Relaxed structures: Ia-3 Lu2O3(100) on P4/nmm BiOF(001)

1 cell of Lu2O3(100) on 8 of BiOF(001), with [010] along [110]; the film is strained by +3.0% and +3.0% in the plane and −3.3% along its normal. The learned potential PET-MAD placed the film on the substrate, for up to three pairs of terminations. DFT then relaxed up to 6 Å on each side of the interface, with the rest of the substrate held and the rest of the film rigid, and the same atoms of each slab alone.

The interface (48 Bi, 48 F, 64 Lu and 144 O atoms), relaxed in r2SCAN+rVV10:
304
Lattice="7.4578 7.4578 0 -7.4578 7.4578 0 0 0 53.76" pbc="T T F"
F -1.728 3.902 7.034
F 2.001 3.902 7.034
F -5.457 7.631 7.034
F -1.728 7.631 7.034
F 2.001 7.631 7.034
F 5.73 7.631 7.034
F -1.728 11.36 7.034
F 2.001 11.36 7.034
Bi -0.102 1.746 7.858
Bi -3.831 5.475 7.858
Bi -0.102 5.475 7.858
Bi 3.627 5.475 7.858
Bi -3.831 9.204 7.858
Bi -0.102 9.204 7.858
Bi 3.627 9.204 7.858
Bi -0.102 12.933 7.858
O 1.844 1.847 9.166
O -0.016 3.707 9.165
O -1.885 5.576 9.166
O 1.844 5.576 9.166
O 5.573 5.576 9.166
O -3.744 7.436 9.165
O -0.016 7.436 9.165
O 3.713 7.436 9.165
O -1.885 9.305 9.166
O 1.844 9.305 9.166
O 5.573 9.305 9.166
O -3.744 11.164 9.165
O -0.016 11.164 9.165
O 3.713 11.164 9.165
O 1.844 13.034 9.166
O -0.016 14.893 9.165
Bi -1.91 3.669 10.454
Bi 1.819 3.669 10.454
Bi -5.639 7.398 10.454
Bi -1.91 7.398 10.454
Bi 1.819 7.398 10.454
Bi 5.548 7.398 10.454
Bi -1.91 11.127 10.454
Bi 1.819 11.127 10.454
F 0.049 1.938 11.327
F -3.68 5.666 11.327
F 0.049 5.666 11.327
F 3.778 5.666 11.327
F -3.68 9.395 11.327
F 0.049 9.395 11.327
F 3.778 9.395 11.327
F 0.049 13.124 11.327
F -1.864 3.729 13.207
F 1.864 3.729 13.207
F -5.593 7.458 13.207
F -1.864 7.458 13.207
F 1.864 7.458 13.207
F 5.593 7.458 13.207
F -1.864 11.187 13.207
F 1.864 11.187 13.207
Bi 0 1.864 14.057
Bi -3.729 5.593 14.057
Bi 0 5.593 14.057
Bi 3.729 5.593 14.057
Bi -3.729 9.322 14.057
Bi 0 9.322 14.057
Bi 3.729 9.322 14.057
Bi 0 13.051 14.057
O 0 0 15.355
O -1.864 1.864 15.355
O 1.864 1.864 15.355
O -3.729 3.729 15.355
O 0 3.729 15.355
O 3.729 3.729 15.355
O -5.593 5.593 15.355
O -1.864 5.593 15.355
O 1.864 5.593 15.355
O 5.593 5.593 15.355
O -3.729 7.458 15.355
O 0 7.458 15.355
O 3.729 7.458 15.355
O -1.864 9.322 15.355
O 1.864 9.322 15.355
O 0 11.187 15.355
Bi -1.864 3.729 16.652
Bi 1.864 3.729 16.652
Bi -5.593 7.458 16.652
Bi -1.864 7.458 16.652
Bi 1.864 7.458 16.652
Bi 5.593 7.458 16.652
Bi -1.864 11.187 16.652
Bi 1.864 11.187 16.652
F 0 1.864 17.502
F -3.729 5.593 17.502
F 0 5.593 17.502
F 3.729 5.593 17.502
F -3.729 9.322 17.502
F 0 9.322 17.502
F 3.729 9.322 17.502
F 0 13.051 17.502
F -1.779 3.924 19.307
F 1.771 3.999 19.309
F -5.82 7.252 19.362
F 5.676 7.262 19.376
F -1.615 7.541 19.408
F 1.671 7.532 19.432
F -1.921 11.294 19.455
F 1.873 11.284 19.459
Bi -0.069 1.786 20.149
Bi -0.002 5.601 20.123
Bi -3.785 5.549 20.26
Bi 3.733 5.547 20.305
Bi 3.583 9.346 20.316
Bi -3.631 9.358 20.263
Bi -0.049 13.035 20.256
Bi 0.002 9.313 20.381
O 1.839 1.893 21.28
O -0.025 3.713 21.434
O 5.527 9.349 21.378
O -3.721 3.736 21.525
O 3.664 3.69 21.521
O -1.845 5.57 21.539
O 7.375 7.404 21.52
O -3.725 7.479 21.509
O -5.566 5.635 21.61
O 1.802 5.564 21.603
O 0.023 7.456 21.601
O 3.669 7.478 21.603
O -1.834 9.309 21.63
O 5.494 5.601 21.671
O 1.816 9.334 21.709
O -0.013 11.365 21.834
Bi 1.768 3.649 22.72
Bi -1.806 3.688 22.722
Bi -1.887 7.411 22.806
Bi -5.669 7.527 22.799
Bi 1.822 7.41 22.868
Bi 5.581 7.477 22.894
Bi -1.813 11.347 23.138
Bi 1.806 11.426 23.108
F -0.062 1.875 23.472
F 3.271 5.33 23.84
F -3.27 5.367 23.936
F 0.02 5.076 24.031
F 0.026 10.509 24.212
F -3.796 8.022 24.278
O -1.524 13.165 24.412
O 1.53 13.297 24.403
F -0.051 7.624 24.545
F 3.94 7.896 24.915
Lu -4.033 6.401 25.73
Lu 3.996 5.884 25.776
Lu 0.004 13.385 26.003
Lu -0.049 6.063 26.063
O -2.212 5.784 26.647
O 2.087 6.273 26.658
O 0.094 0.495 26.782
O 3.795 4.049 26.77
O -3.85 8.067 26.934
O -0.094 11.455 26.88
O -5.531 5.889 27.204
O 5.556 6.116 27.23
O 0.1 4.345 27.316
O -0.192 7.644 27.452
Lu -1.919 11.516 28.027
Lu 2.107 4.355 28.052
Lu -5.621 7.944 28.071
Lu -1.797 4.317 28.195
Lu -2.185 7.672 28.157
Lu 1.728 7.72 28.215
Lu 5.981 7.954 28.181
Lu 1.445 11.552 28.27
O -3.881 4.204 29.046
O 3.843 7.806 29.028
O 1.752 2.442 29.074
O -1.843 9.595 29.095
O -1.656 2.401 29.354
O 1.608 9.632 29.392
O 0.089 0.088 29.5
O -1.617 5.924 29.479
O 1.547 6.07 29.461
O -0.179 11.937 29.523
O 3.827 4.364 29.563
O -3.906 7.662 29.649
Lu 3.708 9.733 30.198
Lu -3.773 9.75 30.281
Lu 0.24 2.046 30.6
Lu -3.532 5.769 30.633
Lu 3.466 6.239 30.605
Lu -0.321 9.979 30.608
Lu -0.031 6.006 30.977
Lu -0.045 13.469 31.019
O -0.178 3.913 31.661
O 5.329 5.873 31.658
O -5.411 6.14 31.659
O 0.096 8.1 31.661
O 2.14 2.187 31.811
O -3.693 3.834 31.813
O 3.613 8.179 31.814
O -2.222 9.826 31.812
O -0.175 0.493 32.176
O 1.894 5.866 32.177
O -1.973 6.148 32.178
O 0.096 11.52 32.177
Lu 1.59 3.898 33.097
Lu -1.904 4.143 33.097
Lu 5.319 7.627 33.098
Lu -5.634 7.872 33.099
Lu 1.824 7.871 33.097
Lu -1.67 8.116 33.098
Lu -1.904 11.601 33.099
Lu 2.06 11.844 33.098
O -1.835 2.136 34.02
O 3.554 4.223 34.02
O -3.633 7.79 34.02
O 1.76 9.877 34.019
O -0.118 4.451 34.381
O 5.87 5.917 34.386
O -5.95 6.096 34.385
O 0.037 7.564 34.382
O 1.601 2.146 34.538
O -3.633 4.371 34.535
O 3.55 7.642 34.535
O -1.68 9.869 34.537
Lu -3.769 9.735 35.239
Lu 3.69 9.736 35.231
Lu -0.29 2.523 35.572
Lu 3.938 5.763 35.577
Lu -4.019 6.252 35.576
Lu 0.21 9.491 35.57
Lu -0.04 6.007 35.909
Lu -0.04 13.465 35.917
O 0.096 0.642 36.613
O -2.129 5.873 36.61
O 2.047 6.14 36.611
O -0.178 11.371 36.612
O -2.222 2.368 36.763
O 3.765 3.834 36.765
O -3.844 8.179 36.766
O 2.14 9.645 36.763
O 0.096 4.062 37.128
O -5.564 5.866 37.129
O 5.485 6.148 37.13
O -0.175 7.951 37.128
Lu -2.139 7.627 38.049
Lu -5.633 7.871 38.049
Lu 5.788 8.116 38.05
Lu 1.59 11.356 38.049
Lu -1.904 11.6 38.049
Lu -1.904 4.143 38.05
Lu 2.06 4.386 38.05
Lu 1.824 7.872 38.05
O 1.76 2.419 38.97
O -3.904 4.223 38.971
O 3.825 7.79 38.971
O -1.835 9.594 38.972
O 0.037 0.106 39.334
O -1.587 5.917 39.338
O 1.507 6.096 39.337
O -0.118 11.909 39.333
O -1.68 2.411 39.489
O 3.825 4.371 39.486
O -3.908 7.642 39.487
O 1.601 9.604 39.49
Lu -3.77 9.736 40.206
Lu 3.687 9.737 40.165
Lu 0.179 2.047 40.561
Lu -3.506 5.772 40.559
Lu 3.421 6.244 40.557
Lu -0.259 9.969 40.564
Lu -0.042 6.007 40.864
Lu -0.041 13.468 40.959
O -0.174 3.946 41.565
O 0.091 8.068 41.565
O -3.625 3.824 41.668
O 3.539 8.191 41.666
O 2.102 2.199 41.758
O 5.309 5.886 41.804
O -5.389 6.132 41.803
O -2.185 9.817 41.758
O -0.154 0.45 42.135
O 1.91 5.822 42.09
O -1.992 6.194 42.089
O 0.073 11.571 42.136
Lu 5.141 7.831 42.977
Lu -5.573 7.991 43.001
Lu -1.97 11.486 43
Lu 2.228 11.645 42.979
Lu 1.488 3.978 43.082
Lu -1.575 8.04 43.082
Lu -1.952 4.263 43.188
Lu 1.863 7.751 43.19
O -1.729 2.205 43.765
O 3.513 3.948 43.841
O -3.597 8.076 43.843
O 1.644 9.81 43.761
O -3.719 4.253 44.414
O -0.131 4.38 44.396
O 0.043 7.638 44.398
O 3.632 7.766 44.413
O 1.549 1.914 44.703
O -1.629 10.113 44.704
Lu -3.772 9.741 45.004
Lu -0.445 2.568 45.377
Lu 0.357 9.453 45.375
Lu 3.684 9.741 45.537
O -1.994 2.305 46.6
O 1.903 9.723 46.598

The strained slab of Ia-3 Lu2O3(100) alone (64 Lu and 96 O atoms), relaxed in r2SCAN+rVV10:
160
Lattice="7.4578 7.4578 0 -7.4578 7.4578 0 0 0 35.84" pbc="T T F"
O -5.766 6.049 6.987
O 5.632 5.985 6.989
Lu -0.067 13.474 8.058
Lu 4.065 5.739 8.176
Lu -4.199 6.295 8.175
Lu -0.067 6.017 8.542
O -2.196 5.649 8.88
O 2.062 6.387 8.878
O -0.002 0.515 9.16
O 3.753 3.958 9.174
O -3.888 8.075 9.174
O -0.132 11.518 9.16
O 0.112 4.402 9.734
O -0.246 7.631 9.735
O -5.488 5.934 9.775
O 5.353 6.098 9.777
Lu -5.695 7.978 10.37
Lu -1.897 11.513 10.37
Lu 2.134 4.329 10.478
Lu -2.268 7.704 10.478
Lu -1.853 4.289 10.559
Lu 1.72 7.745 10.559
Lu 5.948 7.914 10.57
Lu 1.375 11.577 10.57
O 1.723 2.461 11.435
O -3.894 4.183 11.389
O 3.761 7.851 11.389
O -1.857 9.572 11.435
O -1.685 2.4 11.718
O 1.552 9.633 11.718
O -1.654 5.938 11.79
O 1.521 6.095 11.789
O 0.089 0.104 11.867
O -0.223 11.928 11.867
O 3.785 4.352 11.964
O -3.919 7.68 11.964
Lu 3.662 9.745 12.545
Lu -3.796 9.745 12.645
Lu 0.21 2.047 12.956
Lu -3.574 5.778 12.959
Lu 3.441 6.255 12.958
Lu -0.344 9.986 12.956
Lu -0.067 6.016 13.319
Lu -0.066 13.474 13.358
O -0.204 3.922 14.008
O 5.303 5.883 14.005
O -5.437 6.149 14.007
O 0.07 8.11 14.009
O 2.114 2.196 14.159
O -3.719 3.844 14.16
O 3.587 8.188 14.161
O -2.248 9.836 14.159
O -0.201 0.503 14.523
O 1.868 5.875 14.524
O -1.999 6.158 14.525
O 0.07 11.53 14.524
Lu 1.564 3.908 15.444
Lu -1.93 4.152 15.445
Lu 5.293 7.636 15.445
Lu -5.66 7.881 15.446
Lu 1.798 7.881 15.444
Lu -1.696 8.126 15.445
Lu -1.93 11.611 15.446
Lu 2.034 11.854 15.446
O -1.861 2.146 16.367
O 3.527 4.232 16.367
O -3.659 7.8 16.367
O 1.734 9.886 16.366
O -0.144 4.461 16.728
O 5.844 5.927 16.733
O -5.976 6.106 16.732
O 0.011 7.573 16.73
O 1.575 2.156 16.886
O -3.659 4.381 16.882
O 3.524 7.651 16.882
O -1.706 9.878 16.885
Lu -3.795 9.744 17.586
Lu 3.664 9.746 17.578
Lu -0.316 2.533 17.919
Lu 3.912 5.772 17.924
Lu -4.045 6.261 17.923
Lu 0.184 9.5 17.917
Lu -0.066 6.017 18.257
Lu -0.065 13.474 18.264
O 0.07 0.652 18.96
O -2.155 5.883 18.957
O 2.021 6.149 18.958
O -0.204 11.38 18.959
O -2.248 2.378 19.111
O 3.739 3.844 19.112
O -3.87 8.188 19.113
O 2.114 9.654 19.11
O 0.07 4.072 19.476
O -5.59 5.875 19.476
O 5.458 6.158 19.477
O -0.201 7.961 19.475
Lu -1.93 4.153 20.398
Lu 2.034 4.396 20.398
Lu -2.165 7.636 20.397
Lu -5.659 7.881 20.396
Lu 1.798 7.881 20.398
Lu 5.762 8.126 20.397
Lu 1.564 11.366 20.396
Lu -1.93 11.61 20.396
O 1.734 2.428 21.318
O -3.93 4.232 21.319
O 3.799 7.8 21.318
O -1.861 9.604 21.319
O 0.011 0.116 21.681
O -1.613 5.927 21.685
O 1.481 6.106 21.684
O -0.144 11.918 21.68
O -1.706 2.42 21.836
O 3.799 4.381 21.834
O -3.934 7.651 21.834
O 1.575 9.614 21.837
Lu 3.661 9.746 22.512
Lu -3.796 9.745 22.554
Lu 0.153 2.057 22.908
Lu -3.532 5.781 22.906
Lu 3.395 6.253 22.904
Lu -0.285 9.979 22.911
Lu -0.068 6.017 23.211
Lu -0.067 13.477 23.307
O -0.2 3.955 23.912
O 0.065 8.078 23.912
O -3.651 3.834 24.015
O 3.513 8.2 24.013
O 2.076 2.208 24.105
O -2.211 9.827 24.106
O 5.283 5.895 24.151
O -5.415 6.142 24.151
O 1.884 5.831 24.437
O -2.018 6.203 24.436
O -0.18 0.459 24.482
O 0.047 11.58 24.483
Lu 5.115 7.84 25.324
Lu -5.599 8 25.349
Lu -1.996 11.495 25.347
Lu 2.202 11.655 25.327
Lu 1.462 3.987 25.429
Lu -1.601 8.049 25.429
Lu -1.978 4.272 25.536
Lu 1.837 7.761 25.537
O -1.755 2.215 26.112
O 1.618 9.819 26.108
O 3.487 3.957 26.188
O -3.623 8.085 26.19
O -0.157 4.389 26.743
O 0.017 7.648 26.745
O -3.745 4.263 26.762
O 3.606 7.776 26.76
O 1.523 1.924 27.051
O -1.655 10.123 27.051
Lu -3.798 9.751 27.351
Lu -0.471 2.577 27.724
Lu 0.331 9.462 27.723
Lu 3.658 9.75 27.884
O -2.02 2.314 28.947
O 1.877 9.733 28.945

The interface (48 Bi, 48 F, 64 Lu and 144 O atoms), relaxed in r2SCAN+rVV10:
304
Lattice="7.4578 7.4578 0 -7.4578 7.4578 0 0 0 53.76" pbc="T T F"
F -1.728 3.902 7.072
F 2.001 3.902 7.072
F -5.457 7.631 7.072
F -1.728 7.631 7.072
F 2.001 7.631 7.072
F 5.73 7.631 7.072
F -1.728 11.36 7.072
F 2.001 11.36 7.072
Bi -0.102 1.746 7.896
Bi -3.831 5.475 7.896
Bi -0.102 5.475 7.896
Bi 3.627 5.475 7.896
Bi -3.831 9.204 7.896
Bi -0.102 9.204 7.896
Bi 3.627 9.204 7.896
Bi -0.102 12.933 7.896
O 1.844 1.847 9.204
O -0.016 3.707 9.203
O -1.885 5.576 9.204
O 1.844 5.576 9.204
O 5.573 5.576 9.204
O -3.744 7.436 9.203
O -0.016 7.436 9.203
O 3.713 7.436 9.203
O -1.885 9.305 9.204
O 1.844 9.305 9.204
O 5.573 9.305 9.204
O -3.744 11.164 9.203
O -0.016 11.164 9.203
O 3.713 11.164 9.203
O 1.844 13.034 9.204
O -0.016 14.893 9.203
Bi -1.91 3.669 10.492
Bi 1.819 3.669 10.492
Bi -5.639 7.398 10.492
Bi -1.91 7.398 10.492
Bi 1.819 7.398 10.492
Bi 5.548 7.398 10.492
Bi -1.91 11.127 10.492
Bi 1.819 11.127 10.492
F 0.049 1.938 11.366
F -3.68 5.666 11.366
F 0.049 5.666 11.366
F 3.778 5.666 11.366
F -3.68 9.395 11.366
F 0.049 9.395 11.366
F 3.778 9.395 11.366
F 0.049 13.124 11.366
F -1.864 3.729 13.246
F 1.864 3.729 13.246
F -5.593 7.458 13.246
F -1.864 7.458 13.246
F 1.864 7.458 13.246
F 5.593 7.458 13.246
F -1.864 11.187 13.246
F 1.864 11.187 13.246
Bi 0 1.864 14.095
Bi -3.729 5.593 14.095
Bi 0 5.593 14.095
Bi 3.729 5.593 14.095
Bi -3.729 9.322 14.095
Bi 0 9.322 14.095
Bi 3.729 9.322 14.095
Bi 0 13.051 14.095
O 0 0 15.393
O -1.864 1.864 15.393
O 1.864 1.864 15.393
O -3.729 3.729 15.393
O 0 3.729 15.393
O 3.729 3.729 15.393
O -5.593 5.593 15.393
O -1.864 5.593 15.393
O 1.864 5.593 15.393
O 5.593 5.593 15.393
O -3.729 7.458 15.393
O 0 7.458 15.393
O 3.729 7.458 15.393
O -1.864 9.322 15.393
O 1.864 9.322 15.393
O 0 11.187 15.393
Bi -1.864 3.729 16.69
Bi 1.864 3.729 16.69
Bi -5.593 7.458 16.69
Bi -1.864 7.458 16.69
Bi 1.864 7.458 16.69
Bi 5.593 7.458 16.69
Bi -1.864 11.187 16.69
Bi 1.864 11.187 16.69
F 0 1.864 17.54
F -3.729 5.593 17.54
F 0 5.593 17.54
F 3.729 5.593 17.54
F -3.729 9.322 17.54
F 0 9.322 17.54
F 3.729 9.322 17.54
F 0 13.051 17.54
F 1.789 3.916 19.36
F -2.075 7.349 19.426
F 1.913 7.417 19.395
F -1.694 11.281 19.427
F -1.933 3.812 19.462
F 5.732 7.399 19.451
F -5.636 7.454 19.469
F 1.809 11.15 19.497
Bi 0.02 5.565 20.227
Bi 3.676 5.603 20.247
Bi -0.015 1.799 20.278
Bi -3.731 9.217 20.303
Bi 0.031 9.395 20.302
Bi -0.031 13.031 20.299
Bi -3.696 5.599 20.355
Bi 3.701 9.38 20.358
O 1.846 1.907 21.479
O -0.002 3.733 21.517
O 3.705 3.732 21.509
O -0.019 7.46 21.507
O -1.877 9.305 21.532
O -1.853 1.87 21.602
O -1.848 5.594 21.607
O 1.861 5.619 21.55
O 5.54 5.574 21.589
O 3.738 7.463 21.577
O 1.864 9.277 21.556
O -0.012 14.887 21.65
O -3.742 7.424 21.677
O -0.026 11.201 21.668
O 1.844 13.049 21.694
O -3.722 3.752 21.754
Bi 1.852 3.607 22.846
Bi 5.571 7.426 22.807
Bi 1.741 7.45 22.816
Bi -1.965 11.092 22.836
Bi -1.734 3.776 22.881
Bi -5.567 7.444 22.995
Bi -1.706 7.438 22.979
Bi 1.819 11.313 23.014
F -0.076 5.797 23.569
F -0.011 9.101 23.568
F -3.902 9.543 23.609
F 0.174 2.027 23.665
F 3.786 9.216 23.834
F -0.651 12.931 23.887
F 3.715 5.553 23.967
F -2.94 5.588 24.122
O -5.578 5.644 24.456
Lu 3.81 9.262 25.929
Lu 0.138 12.994 25.901
Lu 3.589 5.639 26.117
Lu -3.925 5.748 26.071
O 5.712 6.083 26.612
O 3.237 11.059 26.61
O 1.602 5.494 26.657
O -3.873 7.766 26.662
O -1.871 1.953 26.822
O -0.242 8.044 26.828
O -0.076 11.234 26.791
O 3.397 7.581 27.045
O 3.765 3.966 27.287
O -2.235 5.57 27.281
O -5.754 5.831 27.298
Lu 1.291 7.316 27.91
Lu -1.951 7.632 27.857
Lu -2.214 3.68 28.143
Lu 1.786 4.017 28.136
Lu -1.751 11.483 28.125
Lu 5.472 7.614 28.158
Lu -5.326 7.727 28.195
Lu 1.655 11.231 28.154
O 0.009 0.058 28.982
O -0.256 3.909 29.022
O 1.815 9.242 28.997
O -2.074 9.576 29.042
O 1.968 2.117 29.352
O -3.986 4.109 29.391
O 2.026 5.613 29.414
O 5.166 5.813 29.378
O -3.771 7.256 29.442
O -0.302 7.299 29.499
O 5.262 9.312 29.579
O -0.02 11.478 29.579
Lu -0.109 1.983 30.222
Lu -0.145 9.351 30.218
Lu 0.105 5.469 30.573
Lu -3.577 9.175 30.557
Lu 3.331 9.658 30.571
Lu -0.384 13.398 30.579
Lu -3.852 5.679 30.912
Lu 3.594 5.7 30.912
O 3.459 3.591 31.609
O -1.774 5.817 31.607
O 3.733 7.778 31.609
O 1.508 13.009 31.606
O -0.208 0.399 31.762
O -0.057 3.512 31.761
O -1.681 9.323 31.759
O 1.414 9.504 31.76
O -3.725 3.74 32.125
O 5.53 5.544 32.125
O 1.663 5.826 32.126
O -3.997 7.629 32.124
Lu 1.732 3.82 33.045
Lu -1.762 4.064 33.047
Lu -5.96 7.304 33.046
Lu -1.997 7.549 33.047
Lu 5.461 7.549 33.045
Lu 1.967 7.794 33.046
Lu -2.232 11.034 33.045
Lu 1.732 11.279 33.047
O 1.801 1.814 33.968
O -2.062 2.097 33.967
O 0.003 7.468 33.968
O -0.268 11.358 33.968
O 3.519 4.129 34.329
O -5.409 5.595 34.334
O -2.314 5.774 34.333
O 3.674 7.242 34.33
O 0.003 4.049 34.483
O 7.186 7.32 34.483
O -2.22 9.282 34.486
O 1.956 9.546 34.485
Lu -0.132 1.956 35.179
Lu -0.133 9.413 35.187
Lu -0.382 5.93 35.524
Lu 3.847 9.168 35.518
Lu -4.112 9.659 35.52
Lu 0.117 12.899 35.525
Lu -3.861 5.685 35.865
Lu 3.596 5.685 35.857
O 1.508 5.551 36.558
O 5.683 5.817 36.559
O -3.725 7.778 36.561
O 3.458 11.049 36.56
O -1.681 1.865 36.711
O 1.414 2.046 36.711
O -0.208 7.856 36.714
O -0.056 10.97 36.713
O 3.732 3.74 37.076
O -1.928 5.544 37.077
O -5.795 5.826 37.078
O 3.461 7.629 37.076
Lu -2.232 3.576 37.997
Lu 1.732 3.821 37.998
Lu 1.498 7.304 37.997
Lu -1.997 7.549 37.997
Lu 5.46 7.549 37.998
Lu -5.491 7.794 37.998
Lu 1.732 11.278 37.997
Lu -1.762 11.522 37.998
O 0.004 0.01 38.919
O -0.268 3.901 38.919
O 1.801 9.272 38.92
O -2.062 9.554 38.918
O -3.939 4.129 39.281
O 2.049 5.595 39.286
O 5.144 5.774 39.285
O -3.784 7.242 39.282
O 1.956 2.089 39.437
O -0.272 7.32 39.435
O 5.238 9.282 39.438
O 0.003 11.507 39.434
Lu -0.141 1.967 40.154
Lu -0.139 9.396 40.172
Lu 0.109 5.449 40.509
Lu -3.61 9.17 40.5
Lu 3.358 9.62 40.496
Lu -0.406 13.38 40.499
Lu -3.862 5.651 40.846
Lu 3.608 5.763 40.848
O 3.472 3.634 41.487
O -1.792 5.819 41.548
O -0.22 0.392 41.624
O 3.783 7.814 41.569
O -0.027 3.521 41.687
O 1.426 9.478 41.67
O 1.505 12.96 41.713
O -1.711 9.281 41.758
O 1.625 5.894 42.047
O -1.889 12.967 42.021
O -4.005 7.577 42.102
O 3.736 11.17 42.059
Lu -6.11 7.357 42.874
Lu -1.765 3.909 43.012
Lu 1.808 3.919 42.963
Lu -2.069 7.478 43.025
Lu -2.263 11.116 42.992
Lu 1.697 11.075 42.955
Lu 2.19 7.739 43.209
Lu 5.449 7.473 43.264
O 1.782 1.825 43.744
O -0.291 11.103 43.824
O -1.785 2.051 43.941
O 3.716 6.912 44.203
O 0.092 7.42 44.234
O 3.53 3.908 44.296
O -2.195 5.664 44.348
O 1.892 9.584 44.447
O -0.086 14.738 44.394
O 0.153 4.096 44.453
O -2.245 8.965 44.708
Lu -0.103 9.438 44.981
Lu 0.079 1.824 45.095
Lu -0.471 5.769 45.329
Lu -4.248 9.629 45.298
O 1.579 2.098 46.515

The strained slab of Ia-3 Lu2O3(100) alone (64 Lu and 96 O atoms), relaxed in r2SCAN+rVV10:
160
Lattice="7.4578 7.4578 0 -7.4578 7.4578 0 0 0 35.84" pbc="T T F"
O 1.862 12.985 7.023
Lu 3.865 9.302 8.232
Lu 0.23 12.922 8.223
Lu -4.091 5.79 8.426
Lu 3.575 5.651 8.551
O 5.695 6.173 8.778
O 1.605 5.518 9.064
O -3.925 7.782 9.109
O 3.265 10.985 9.065
O -1.871 1.971 9.154
O -0.088 11.215 9.245
O 3.381 7.652 9.342
O -0.262 8.087 9.283
O -2.267 5.558 9.58
O 3.761 4.034 9.719
O -5.788 5.804 9.753
Lu -1.99 7.592 10.239
Lu 1.272 7.348 10.315
Lu -2.265 3.707 10.497
Lu 1.754 4.022 10.545
Lu 5.502 7.617 10.481
Lu -1.735 11.432 10.546
Lu -5.349 7.716 10.624
Lu 1.637 11.198 10.562
O -0.014 0.066 11.373
O -0.284 3.914 11.408
O 1.806 9.222 11.426
O -2.098 9.558 11.446
O 5.164 5.829 11.721
O 1.944 2.124 11.755
O -3.993 4.107 11.797
O 2.015 5.61 11.814
O -3.777 7.246 11.855
O -0.316 7.28 11.906
O 5.24 9.286 11.92
O -0.04 11.458 12.008
Lu -0.144 1.985 12.609
Lu -0.159 9.327 12.624
Lu 0.09 5.463 12.973
Lu -3.592 9.165 12.96
Lu 3.329 9.648 12.963
Lu -0.398 13.397 12.969
Lu -3.864 5.669 13.314
Lu 3.585 5.699 13.298
O 3.446 3.584 14.007
O -1.787 5.811 14.006
O 3.72 7.772 14.007
O 1.495 13.003 14.004
O -0.22 0.392 14.16
O -0.069 3.506 14.159
O -1.693 9.316 14.157
O 1.402 9.498 14.158
O 5.518 5.537 14.523
O 1.651 5.82 14.524
O -4.009 7.623 14.522
O 3.72 11.192 14.523
Lu 1.72 3.814 15.444
Lu -1.774 4.058 15.444
Lu -5.972 7.298 15.444
Lu -2.01 7.543 15.445
Lu 5.449 7.543 15.443
Lu 1.955 7.788 15.444
Lu -2.244 11.028 15.443
Lu 1.72 11.273 15.445
O 1.789 1.808 16.366
O -2.074 2.09 16.365
O -0.009 7.462 16.366
O -0.28 11.352 16.366
O 3.506 4.123 16.727
O -5.421 5.589 16.732
O -2.326 5.768 16.731
O 3.661 7.235 16.728
O -0.009 4.043 16.881
O 7.174 7.313 16.881
O -2.232 9.276 16.884
O 1.944 9.54 16.883
Lu -0.144 1.95 17.577
Lu -0.145 9.406 17.585
Lu -0.395 5.923 17.922
Lu 3.835 9.162 17.916
Lu -4.124 9.653 17.918
Lu 0.104 12.892 17.923
Lu -3.873 5.679 18.263
Lu 3.584 5.679 18.255
O 1.495 5.545 18.956
O 5.671 5.811 18.957
O -3.737 7.772 18.959
O 3.446 11.042 18.958
O -1.693 1.859 19.109
O 1.402 2.04 19.109
O -0.22 7.85 19.112
O -0.069 10.964 19.111
O 3.72 3.734 19.474
O -1.94 5.537 19.475
O -5.807 5.82 19.476
O 3.449 7.623 19.474
Lu -2.244 3.57 20.395
Lu 1.72 3.815 20.396
Lu 1.486 7.298 20.395
Lu -2.009 7.543 20.395
Lu 5.448 7.543 20.396
Lu -5.503 7.788 20.395
Lu 1.72 11.272 20.395
Lu -1.774 11.516 20.396
O -0.28 3.894 21.317
O 7.449 7.462 21.317
O 1.789 9.266 21.318
O -2.074 9.548 21.316
O -3.951 4.123 21.679
O 2.037 5.589 21.684
O 5.132 5.768 21.683
O -3.796 7.235 21.68
O 1.944 2.082 21.835
O -0.284 7.313 21.833
O 5.225 9.276 21.836
O -0.009 11.501 21.832
Lu -0.154 1.961 22.552
Lu -0.152 9.389 22.57
Lu 0.097 5.443 22.907
Lu -3.623 9.163 22.898
Lu 3.346 9.614 22.894
Lu -0.418 13.373 22.897
Lu -3.874 5.645 23.244
Lu 3.595 5.756 23.246
O 3.46 3.627 23.885
O -1.804 5.813 23.946
O -0.233 0.386 24.022
O 3.771 7.807 23.967
O -0.04 3.515 24.085
O 1.414 9.472 24.068
O 1.493 12.953 24.111
O -1.723 9.274 24.156
O 1.613 5.887 24.445
O -1.901 12.961 24.419
O -4.018 7.571 24.5
O 3.724 11.164 24.457
Lu -6.123 7.351 25.272
Lu -1.777 3.902 25.41
Lu 1.796 3.913 25.361
Lu -2.082 7.472 25.423
Lu -2.275 11.11 25.39
Lu 1.685 11.069 25.353
Lu 2.178 7.732 25.607
Lu 5.437 7.467 25.662
O 1.77 1.819 26.142
O -0.304 11.097 26.221
O -1.797 2.045 26.34
O 3.704 6.905 26.601
O 0.08 7.414 26.632
O 3.517 3.901 26.694
O -2.207 5.657 26.746
O 1.88 9.577 26.846
O -0.098 14.732 26.792
O 0.141 4.09 26.851
O -2.257 8.959 27.105
Lu -0.116 9.432 27.379
Lu 0.066 1.818 27.493
Lu -0.484 5.763 27.727
Lu -4.261 9.622 27.696
O 1.567 2.091 28.913
